Relaxed structures: Pmc21 InGaN2(010) [wurtzite (10-10)] on Pna21 MgGeN2(010)

3 cells of InGaN2(010) on 2 of MgGeN2(010), with [001] along [100]; the film is strained by +3.0% and +0.8% in the plane and −1.4% along its normal. The learned potential PET-MAD placed the film on the substrate, for up to three pairs of terminations. DFT then relaxed up to 6 Å on each side of the interface, with the rest of the substrate held and the rest of the film rigid, and the same atoms of each slab alone.

The strained slab of Pmc21 InGaN2(010) [wurtzite (10-10)] alone (24 Ga, 24 In and 48 N atoms), relaxed in r2SCAN+rVV10:
96
Lattice="0 5.4905 0 -10.3235 0 0 0 0 34.56" pbc="T T F"
N -8.324 2.213 6.689
N -4.883 2.213 6.689
N -1.442 2.213 6.689
Ga -8.325 0.437 7.012
Ga -4.883 0.437 7.012
Ga -1.442 0.437 7.012
In -10.045 3 7.544
In -6.604 3 7.544
In -3.163 3 7.544
N -10.045 5.161 7.541
N -6.604 5.161 7.541
N -3.163 5.161 7.541
In -10.046 0.301 9.695
In -6.605 0.301 9.695
In -3.163 0.301 9.695
N -10.046 2.47 9.722
N -6.604 2.47 9.722
N -3.163 2.47 9.722
Ga -8.325 3.014 10.57
Ga -4.884 3.014 10.57
Ga -1.443 3.015 10.57
N -8.325 4.98 10.662
N -4.884 4.98 10.662
N -1.443 4.98 10.662
Ga -8.325 0.283 12.443
Ga -4.884 0.283 12.443
Ga -1.443 0.283 12.443
N -8.325 2.241 12.365
N -4.884 2.241 12.365
N -1.443 2.241 12.365
N -10.046 5.207 13.311
N -6.605 5.207 13.311
N -3.163 5.207 13.311
In -10.046 3.022 13.387
In -6.605 3.022 13.387
In -3.163 3.022 13.387
In -10.046 0.276 15.406
In -6.605 0.276 15.406
In -3.164 0.276 15.406
N -10.045 2.462 15.482
N -6.604 2.462 15.482
N -3.163 2.462 15.482
Ga -8.325 3.028 16.35
Ga -4.884 3.028 16.35
Ga -1.443 3.028 16.35
N -8.325 4.985 16.429
N -4.884 4.985 16.429
N -1.443 4.985 16.429
N -8.325 2.241 18.131
N -4.884 2.241 18.131
N -1.443 2.241 18.131
Ga -8.325 0.283 18.209
Ga -4.884 0.283 18.209
Ga -1.443 0.283 18.209
N -10.046 5.207 19.077
N -6.605 5.207 19.077
N -3.163 5.207 19.077
In -10.046 3.022 19.153
In -6.605 3.022 19.153
In -3.163 3.022 19.153
In -10.046 0.276 21.172
In -6.605 0.276 21.172
In -3.164 0.276 21.172
N -10.045 2.462 21.248
N -6.604 2.462 21.248
N -3.163 2.462 21.248
Ga -8.325 3.028 22.116
Ga -4.884 3.028 22.116
Ga -1.443 3.028 22.116
N -8.325 4.985 22.195
N -4.884 4.985 22.195
N -1.443 4.985 22.195
N -8.327 2.236 23.901
N -4.886 2.236 23.901
N -1.445 2.236 23.901
Ga -8.325 0.271 23.988
Ga -4.884 0.271 23.988
Ga -1.443 0.271 23.988
N -10.046 5.222 24.841
N -6.605 5.222 24.841
N -3.164 5.222 24.841
In -10.047 3.05 24.866
In -6.606 3.05 24.866
In -3.165 3.05 24.866
In -10.046 0.245 27.01
In -6.604 0.245 27.01
In -3.163 0.245 27.01
N -10.047 2.408 27.029
N -6.606 2.408 27.029
N -3.165 2.408 27.029
Ga -8.326 3.17 27.556
Ga -4.885 3.17 27.556
Ga -1.444 3.17 27.556
N -8.326 4.95 27.864
N -4.885 4.95 27.864
N -1.444 4.95 27.864

The interface (24 Ga, 24 Ge, 24 In, 24 Mg and 96 N atoms), relaxed in r2SCAN+rVV10:
192
Lattice="0 5.4905 0 -10.3235 0 0 0 0 56" pbc="T T F"
N -7.242 2.248 7.428
N -2.08 2.248 7.428
Mg -5.24 2.253 7.587
Mg -0.079 2.253 7.587
N -9.616 0.36 7.704
N -4.454 0.36 7.704
Ge -7.863 0.684 7.864
Ge -2.702 0.684 7.864
N -7.038 5.142 9.108
N -1.877 5.142 9.108
Mg -7.753 3.246 9.156
Mg -2.591 3.246 9.156
Ge -5.182 5.087 9.213
Ge -0.021 5.087 9.213
N -9.848 3.3 9.322
N -4.686 3.3 9.322
N -9.836 0.559 10.74
N -4.675 0.559 10.74
Mg -7.737 0.473 10.909
Mg -2.575 0.473 10.909
Ge -5.209 2.349 10.851
Ge -0.047 2.349 10.851
N -7.064 2.425 10.971
N -1.902 2.425 10.971
N -9.642 3.075 12.388
N -4.48 3.075 12.388
Ge -7.783 3.15 12.511
Ge -2.621 3.15 12.511
Mg -5.162 5.024 12.493
Mg 0 5.024 12.493
N -7.254 4.941 12.627
N -2.093 4.941 12.627
N -7.254 2.195 14.032
N -2.093 2.195 14.032
Ge -7.783 0.405 14.148
Ge -2.621 0.405 14.148
Mg -5.162 2.278 14.165
Mg 0 2.278 14.165
N -9.642 0.33 14.271
N -4.48 0.33 14.271
N -7.061 5.161 15.685
N -1.9 5.161 15.685
Mg -7.743 3.212 15.79
Mg -2.581 3.212 15.79
Ge -5.202 5.086 15.808
Ge -0.04 5.086 15.808
N -9.835 3.295 15.923
N -4.673 3.295 15.923
N -9.835 0.55 17.329
N -4.673 0.55 17.329
Ge -5.202 2.34 17.445
Ge -0.04 2.34 17.445
Mg -7.743 0.467 17.462
Mg -2.581 0.467 17.462
N -7.061 2.415 17.567
N -1.9 2.415 17.567
N -9.642 3.075 18.981
N -4.48 3.075 18.981
Ge -7.783 3.15 19.104
Ge -2.621 3.15 19.104
Mg -5.162 5.024 19.087
Mg 0 5.024 19.087
N -7.254 4.941 19.22
N -2.093 4.941 19.22
N -7.254 2.195 20.625
N -2.093 2.195 20.625
Ge -7.783 0.405 20.741
Ge -2.621 0.405 20.741
Mg -5.162 2.278 20.759
Mg 0 2.278 20.759
N -9.644 0.319 20.888
N -4.478 0.331 20.87
N -7.041 5.154 22.247
Mg -7.736 3.228 22.306
N -1.927 5.189 22.309
Mg -2.6 3.235 22.371
Ge -5.18 5.1 22.427
Ge -0.081 5.075 22.42
N -4.671 3.304 22.516
N -9.827 3.29 22.564
Mg -7.838 0.486 23.946
N -9.931 0.53 23.954
N -4.628 0.55 23.954
N -7.031 2.309 24.029
Ge -5.16 2.33 24.028
Ge -0.107 2.317 24.062
Mg -2.534 0.501 24.229
N -1.939 2.522 24.159
Ge -7.851 3.367 25.208
N -9.584 2.96 25.612
N -4.58 3.1 25.607
N -7.36 4.962 25.565
Mg -5.346 5.05 25.715
Ge -2.629 3.22 25.759
Mg -10.088 5.04 25.861
N -2.002 5.019 26.085
In -5.496 2.217 27.579
N -2.177 5.345 27.609
N -5.541 0.071 27.69
In -9.175 2.119 27.709
N -9.249 5.488 27.713
In -2.177 2.039 27.883
Ga -7.382 4.964 28.345
N -7.339 2.967 28.48
Ga -3.945 4.901 28.587
Ga -0.488 4.866 28.674
N -0.473 2.933 28.798
N -3.92 2.967 28.787
N -7.369 0.196 30.234
Ga -7.346 2.159 30.348
N -3.897 0.207 30.368
N -0.516 0.194 30.425
Ga -0.464 2.142 30.54
Ga -3.951 2.155 30.509
N -9.036 2.721 31.298
N -5.685 2.727 31.305
N -2.208 2.713 31.339
In -5.674 4.923 31.335
In -9.047 4.915 31.352
In -2.224 4.881 31.412
In -9.087 2.154 33.397
In -5.646 2.154 33.397
In -2.205 2.154 33.397
N -9.087 5.458 33.472
N -5.646 5.458 33.472
N -2.204 5.458 33.472
Ga -7.366 4.892 34.34
Ga -3.925 4.892 34.34
Ga -0.484 4.892 34.34
N -7.367 2.935 34.419
N -3.926 2.935 34.419
N -0.484 2.935 34.419
N -7.367 0.189 36.121
N -3.925 0.189 36.121
N -0.484 0.189 36.121
Ga -7.367 2.147 36.2
Ga -3.926 2.147 36.2
Ga -0.484 2.147 36.2
N -9.087 2.713 37.068
N -5.646 2.713 37.068
N -2.205 2.713 37.068
In -9.087 4.899 37.144
In -5.646 4.899 37.144
In -2.205 4.899 37.144
In -9.087 2.154 39.163
In -5.646 2.154 39.163
In -2.205 2.154 39.163
N -9.087 5.458 39.238
N -5.646 5.458 39.238
N -2.204 5.458 39.238
Ga -7.366 4.892 40.106
Ga -3.925 4.892 40.106
Ga -0.484 4.892 40.106
N -7.367 2.935 40.185
N -3.926 2.935 40.185
N -0.484 2.935 40.185
N -7.367 0.189 41.887
N -3.925 0.189 41.887
N -0.484 0.189 41.887
Ga -7.367 2.147 41.966
Ga -3.926 2.147 41.966
Ga -0.484 2.147 41.966
N -9.087 2.713 42.833
N -5.646 2.713 42.833
N -2.205 2.713 42.833
In -9.087 4.899 42.909
In -5.646 4.899 42.909
In -2.205 4.899 42.909
In -9.087 2.171 44.94
In -5.645 2.171 44.94
In -2.204 2.171 44.94
N -9.087 5.471 44.998
N -5.646 5.471 44.998
N -2.204 5.471 44.998
Ga -7.367 4.884 45.805
Ga -3.925 4.884 45.805
Ga -0.484 4.884 45.805
N -7.367 2.941 45.949
N -3.926 2.941 45.949
N -0.485 2.941 45.949
N -7.368 0.193 47.638
N -3.926 0.193 47.638
N -0.485 0.193 47.638
Ga -7.365 2.15 47.809
Ga -3.924 2.15 47.809
Ga -0.483 2.15 47.809
In -9.088 4.709 48.385
In -5.646 4.709 48.385
In -2.205 4.709 48.385
N -9.086 2.668 48.584
N -5.645 2.668 48.584
N -2.204 2.668 48.584

The strained slab of Pmc21 InGaN2(010) [wurtzite (10-10)] alone (24 Ga, 24 In and 48 N atoms), relaxed in r2SCAN+rVV10:
96
Lattice="0 5.4905 0 -10.3235 0 0 0 0 34.56" pbc="T T F"
N -9.092 5.441 6.869
N -5.651 5.441 6.869
N -2.21 5.441 6.869
In -9.092 2.002 7.018
In -5.651 2.002 7.018
In -2.21 2.002 7.018
Ga -7.372 4.92 7.626
Ga -3.931 4.92 7.626
Ga -0.489 4.92 7.626
N -7.372 2.96 7.79
N -3.931 2.96 7.79
N -0.49 2.96 7.79
N -7.372 0.21 9.49
N -3.931 0.21 9.49
N -0.489 0.21 9.49
Ga -7.372 2.155 9.615
Ga -3.931 2.155 9.615
Ga -0.49 2.155 9.615
N -9.093 2.744 10.431
N -5.651 2.744 10.431
N -2.21 2.744 10.431
In -9.092 4.934 10.489
In -5.651 4.934 10.489
In -2.21 4.934 10.489
In -9.093 2.172 12.524
In -5.651 2.172 12.524
In -2.21 2.172 12.524
N -9.092 5.477 12.6
N -5.651 5.477 12.6
N -2.21 5.477 12.6
N -7.372 2.954 13.546
N -3.931 2.954 13.546
N -0.49 2.954 13.546
Ga -7.372 4.911 13.468
Ga -3.93 4.911 13.468
Ga -0.489 4.911 13.468
N -7.372 0.208 15.248
N -3.931 0.208 15.248
N -0.489 0.208 15.248
Ga -7.372 2.165 15.327
Ga -3.931 2.165 15.327
Ga -0.49 2.165 15.327
N -9.092 2.732 16.195
N -5.651 2.732 16.195
N -2.21 2.732 16.195
In -9.092 4.917 16.271
In -5.651 4.917 16.271
In -2.21 4.917 16.271
In -9.093 2.172 18.29
In -5.651 2.172 18.29
In -2.21 2.172 18.29
N -9.092 5.477 18.365
N -5.651 5.477 18.365
N -2.21 5.477 18.365
Ga -7.372 4.911 19.233
Ga -3.93 4.911 19.233
Ga -0.489 4.911 19.233
N -7.372 2.954 19.312
N -3.931 2.954 19.312
N -0.49 2.954 19.312
N -7.372 0.208 21.014
N -3.931 0.208 21.014
N -0.489 0.208 21.014
Ga -7.372 2.165 21.093
Ga -3.931 2.165 21.093
Ga -0.49 2.165 21.093
N -9.092 2.732 21.96
N -5.651 2.732 21.96
N -2.21 2.732 21.96
In -9.092 4.917 22.036
In -5.651 4.917 22.036
In -2.21 4.917 22.036
In -9.092 2.19 24.067
In -5.651 2.19 24.067
In -2.21 2.19 24.067
N -9.092 5.49 24.125
N -5.651 5.49 24.125
N -2.21 5.49 24.125
Ga -7.372 4.902 24.932
Ga -3.931 4.902 24.932
Ga -0.49 4.902 24.932
N -7.372 2.959 25.076
N -3.931 2.959 25.076
N -0.49 2.959 25.076
N -7.373 0.211 26.765
N -3.932 0.211 26.765
N -0.491 0.211 26.765
Ga -7.37 2.169 26.936
Ga -3.929 2.169 26.936
Ga -0.488 2.169 26.936
In -9.093 4.727 27.512
In -5.652 4.727 27.512
In -2.211 4.727 27.512
N -9.092 2.687 27.711
N -5.651 2.687 27.711
N -2.21 2.687 27.711

The interface (24 Ga, 24 Ge, 24 In, 24 Mg and 96 N atoms), relaxed in r2SCAN+rVV10:
192
Lattice="0 5.4905 0 -10.3235 0 0 0 0 56" pbc="T T F"
N -9.661 3.072 7.328
N -4.499 3.072 7.328
Mg -5.223 4.936 7.478
Mg -0.061 4.936 7.478
N -7.23 4.948 7.612
N -2.068 4.948 7.612
Ge -7.996 3.316 7.746
Ge -2.834 3.316 7.746
N -7.238 2.194 8.983
N -2.076 2.194 8.983
Ge -7.791 0.418 9.097
Ge -2.629 0.418 9.097
Mg -5.177 2.266 9.077
Mg -0.015 2.266 9.077
N -9.643 0.328 9.216
N -4.481 0.328 9.216
N -7.062 5.176 10.637
N -1.9 5.176 10.637
Mg -7.742 3.223 10.778
Mg -2.58 3.223 10.778
Ge -5.204 5.089 10.762
Ge -0.043 5.089 10.762
N -9.845 3.295 10.873
N -4.683 3.295 10.873
N -9.835 0.55 12.282
N -4.673 0.55 12.282
Mg -7.743 0.467 12.415
Mg -2.581 0.467 12.415
Ge -5.202 2.34 12.397
Ge -0.04 2.34 12.397
N -7.061 2.415 12.52
N -1.9 2.415 12.52
N -9.642 3.075 13.934
N -4.48 3.075 13.934
Mg -5.162 5.024 14.039
Mg 0 5.024 14.039
Ge -7.783 3.15 14.057
Ge -2.621 3.15 14.057
N -7.254 4.941 14.172
N -2.093 4.941 14.172
N -7.254 2.195 15.578
N -2.093 2.195 15.578
Ge -7.783 0.405 15.694
Ge -2.621 0.405 15.694
Mg -5.162 2.278 15.711
Mg 0 2.278 15.711
N -9.642 0.33 15.817
N -4.48 0.33 15.817
N -7.061 5.161 17.231
N -1.9 5.161 17.231
Mg -7.743 3.212 17.336
Mg -2.581 3.212 17.336
Ge -5.202 5.086 17.353
Ge -0.04 5.086 17.353
N -9.835 3.295 17.469
N -4.673 3.295 17.469
N -9.835 0.55 18.875
N -4.673 0.55 18.875
Mg -7.743 0.467 19.008
Mg -2.581 0.467 19.008
Ge -5.202 2.34 18.99
Ge -0.04 2.34 18.99
N -7.061 2.415 19.113
N -1.9 2.415 19.113
N -9.642 3.075 20.527
N -4.48 3.075 20.527
Mg -5.162 5.024 20.633
Mg 0 5.024 20.633
Ge -7.783 3.15 20.65
Ge -2.621 3.15 20.65
N -7.259 4.943 20.786
N -2.094 4.94 20.788
N -7.283 2.201 22.203
N -2.084 2.198 22.173
Mg -5.18 2.266 22.237
Ge -7.806 0.397 22.321
Ge -2.621 0.412 22.317
Mg -10.314 2.283 22.301
N -9.662 0.318 22.4
N -4.484 0.336 22.363
N -7.076 5.146 23.857
Ge -5.228 5.083 23.879
N -1.909 5.198 23.888
Mg -7.825 3.212 24.016
Mg -2.545 3.22 23.951
N -4.612 3.33 23.985
Ge -0.054 5.151 23.982
N -9.893 3.353 24.112
Ge -5.337 2.188 25.175
N -4.646 0.574 25.309
N -9.649 0.698 25.323
Ge -0.21 2.256 25.452
N -6.984 2.464 25.747
Mg -7.59 0.431 25.849
Mg -2.687 0.402 25.779
N -1.995 2.388 25.76
In -2.916 3.078 27.69
N -2.984 5.226 27.733
N -6.635 5.282 27.718
In -6.572 3.146 27.787
In -9.93 3.096 28.062
N -9.934 5.145 28.161
Ga -4.8 0.31 28.471
N -4.741 2.298 28.597
Ga -1.373 0.275 28.732
Ga -8.193 0.288 28.784
N -8.184 2.244 28.872
N -1.351 2.228 28.885
N -4.782 5.043 30.333
Ga -4.755 3.082 30.449
N -1.369 5.01 30.545
Ga -8.187 3.07 30.637
Ga -1.362 3.064 30.63
N -8.188 5.015 30.576
N -9.933 2.497 31.44
N -6.437 2.505 31.402
N -3.099 2.501 31.413
In -9.949 0.314 31.498
In -6.436 0.319 31.482
In -3.111 0.315 31.471
In -9.932 3.075 33.51
In -6.491 3.075 33.51
In -3.049 3.075 33.51
N -9.931 5.261 33.585
N -6.49 5.261 33.585
N -3.049 5.261 33.585
Ga -8.211 0.336 34.453
Ga -4.77 0.336 34.453
Ga -1.329 0.336 34.453
N -8.211 2.293 34.532
N -4.77 2.293 34.532
N -1.329 2.293 34.532
N -8.211 5.039 36.234
N -4.77 5.039 36.234
N -1.329 5.039 36.234
Ga -8.211 3.082 36.312
Ga -4.77 3.082 36.312
Ga -1.329 3.082 36.312
N -9.932 2.515 37.18
N -6.49 2.515 37.18
N -3.049 2.515 37.18
In -9.932 0.33 37.256
In -6.49 0.33 37.256
In -3.049 0.33 37.256
In -9.932 3.075 39.276
In -6.491 3.075 39.276
In -3.049 3.075 39.276
N -9.931 5.261 39.351
N -6.49 5.261 39.351
N -3.049 5.261 39.351
Ga -8.211 0.336 40.219
Ga -4.77 0.336 40.219
Ga -1.329 0.336 40.219
N -8.211 2.293 40.298
N -4.77 2.293 40.298
N -1.329 2.293 40.298
N -8.211 5.039 42
N -4.77 5.039 42
N -1.329 5.039 42
Ga -8.211 3.082 42.078
Ga -4.77 3.082 42.078
Ga -1.329 3.082 42.078
N -9.932 2.515 42.946
N -6.49 2.515 42.946
N -3.049 2.515 42.946
In -9.932 0.33 43.022
In -6.49 0.33 43.022
In -3.049 0.33 43.022
In -9.931 3.057 45.052
In -6.49 3.057 45.052
In -3.049 3.057 45.052
N -9.931 5.247 45.111
N -6.49 5.247 45.111
N -3.049 5.247 45.111
Ga -8.211 0.344 45.918
Ga -4.77 0.344 45.918
Ga -1.329 0.344 45.918
N -8.212 2.288 46.062
N -4.77 2.288 46.062
N -1.329 2.288 46.062
N -8.212 5.036 47.75
N -4.771 5.036 47.75
N -1.33 5.036 47.75
Ga -8.21 3.078 47.921
Ga -4.769 3.078 47.921
Ga -1.327 3.078 47.921
In -9.932 0.52 48.498
In -6.491 0.52 48.498
In -3.05 0.52 48.498
N -9.931 2.56 48.697
N -6.49 2.56 48.697
N -3.049 2.56 48.697
